Relaxed structures from a DFT study of these cases:
- perovskite SrHfO3 with 6 Ca for Sr in 8 formula units; one quasi-random cell, stress-free
- perovskite CaHfO3; stress-free

They can include metastable forms, forms that only their symmetry keeps from distorting, and reference structures, such as a clean host or a free molecule. Many lattices were held, and may come from another functional. Learned potentials proposed many of the starting structures, and made any amorphous part.

A crystal, started in the perovskite structure (Ca3Hf4SrO12), loosely relaxed in PBEsol with the lattice free:
{"group": "Pm", "cell": {"a": 8.008, "b": 7.988, "c": 8.009, "beta": 91.53}, "sites": [["Ca", "1a", 0.4643, 0, 0.0138], ["Ca", "1a", 0.981, 0, 0.0309], ["Ca", "1b", 0.0146, 0.5, 0.9683], ["Ca", "1b", 0.0234, 0.5, 0.4806], ["Ca", "1b", 0.5155, 0.5, 0.4687], ["Ca", "1b", 0.5288, 0.5, 0.9796], ["Hf", "2c", 0.245, 0.2529, 0.2453], ["Hf", "2c", 0.2476, 0.2527, 0.7512], ["Hf", "2c", 0.7455, 0.2524, 0.246], ["Hf", "2c", 0.747, 0.2523, 0.751], ["O", "1a", 0.219, 0, 0.6945], ["O", "1a", 0.3044, 0, 0.2721], ["O", "1a", 0.7097, 0, 0.1825], ["O", "1a", 0.8097, 0, 0.7877], ["O", "1b", 0.1733, 0.5, 0.2155], ["O", "1b", 0.2812, 0.5, 0.8231], ["O", "1b", 0.6737, 0.5, 0.7162], ["O", "1b", 0.7772, 0.5, 0.3183], ["O", "2c", 0.1949, 0.1981, 0.9967], ["O", "2c", 0.2925, 0.3025, 0.4991], ["O", "2c", 0.494, 0.3053, 0.1997], ["O", "2c", 0.4985, 0.2007, 0.8021], ["O", "2c", 0.7044, 0.2056, 0.4982], ["O", "2c", 0.794, 0.31, 0.9995], ["O", "2c", 0.9957, 0.2007, 0.2868], ["O", "2c", 0.9965, 0.3072, 0.7023], ["Sr", "1a", 0.4801, 0, 0.5241], ["Sr", "1a", 0.9709, 0, 0.5153]]}

A crystal, started in the perovskite structure (Ca3Hf4SrO12), relaxed in PBEsol with the lattice free:
{"group": "P2_1/m", "cell": {"a": 8.0, "b": 7.989, "c": 8.016, "beta": 91.5}, "sites": [["Ca", "2e", 0.0293, 0.75, 0.9828], ["Ca", "2e", 0.4701, 0.25, 0.5167], ["Ca", "2e", 0.4824, 0.25, 0.0332], ["Hf", "4f", 0.2523, 0.5004, 0.2487], ["Hf", "4f", 0.2535, 0.0002, 0.7541], ["O", "2e", 0.1865, 0.75, 0.7323], ["O", "2e", 0.2129, 0.25, 0.1834], ["O", "2e", 0.2898, 0.75, 0.3131], ["O", "2e", 0.3221, 0.25, 0.7837], ["O", "4f", 0.0013, 0.0519, 0.7993], ["O", "4f", 0.2114, 0.0459, 0.501], ["O", "4f", 0.3041, 0.5513, 0.0031], ["O", "4f", 0.4996, 0.5602, 0.704], ["Sr", "2e", 0.0174, 0.75, 0.4759]]}

A crystal, started in the perovskite structure (Ca3Hf4SrO12), relaxed in r2SCAN+rVV10 with the lattice free:
{"group": "P2_1/m", "cell": {"a": 8.007, "b": 7.995, "c": 8.02, "beta": 91.42}, "sites": [["Ca", "2e", 0.0289, 0.75, 0.9828], ["Ca", "2e", 0.4709, 0.25, 0.5169], ["Ca", "2e", 0.4824, 0.25, 0.0327], ["Hf", "4f", 0.2522, 0.5004, 0.2488], ["Hf", "4f", 0.2536, 0.0002, 0.7541], ["O", "2e", 0.1884, 0.75, 0.7327], ["O", "2e", 0.2129, 0.25, 0.1851], ["O", "2e", 0.2893, 0.75, 0.3116], ["O", "2e", 0.3209, 0.25, 0.7835], ["O", "4f", 0.0014, 0.0506, 0.7994], ["O", "4f", 0.2116, 0.0449, 0.5011], ["O", "4f", 0.3041, 0.55, 0.0031], ["O", "4f", 0.4997, 0.5588, 0.7039], ["Sr", "2e", 0.0171, 0.75, 0.4771]]}

A crystal, started in the perovskite structure (Ca3Hf4SrO12), relaxed in LDA with the lattice free:
{"group": "P2_1/m", "cell": {"a": 7.928, "b": 7.913, "c": 7.948, "beta": 91.62}, "sites": [["Ca", "2e", 0.0311, 0.75, 0.9824], ["Ca", "2e", 0.4682, 0.25, 0.5174], ["Ca", "2e", 0.4815, 0.25, 0.035], ["Hf", "4f", 0.2524, 0.5004, 0.2487], ["Hf", "4f", 0.2537, 0.0002, 0.7544], ["O", "2e", 0.1845, 0.75, 0.7322], ["O", "2e", 0.2122, 0.25, 0.1807], ["O", "2e", 0.2906, 0.75, 0.3153], ["O", "2e", 0.3247, 0.25, 0.7845], ["O", "4f", 0.0014, 0.0532, 0.8005], ["O", "4f", 0.211, 0.0475, 0.501], ["O", "4f", 0.3055, 0.5531, 0.0033], ["O", "4f", 0.4995, 0.5622, 0.7032], ["Sr", "2e", 0.0182, 0.75, 0.4747]]}
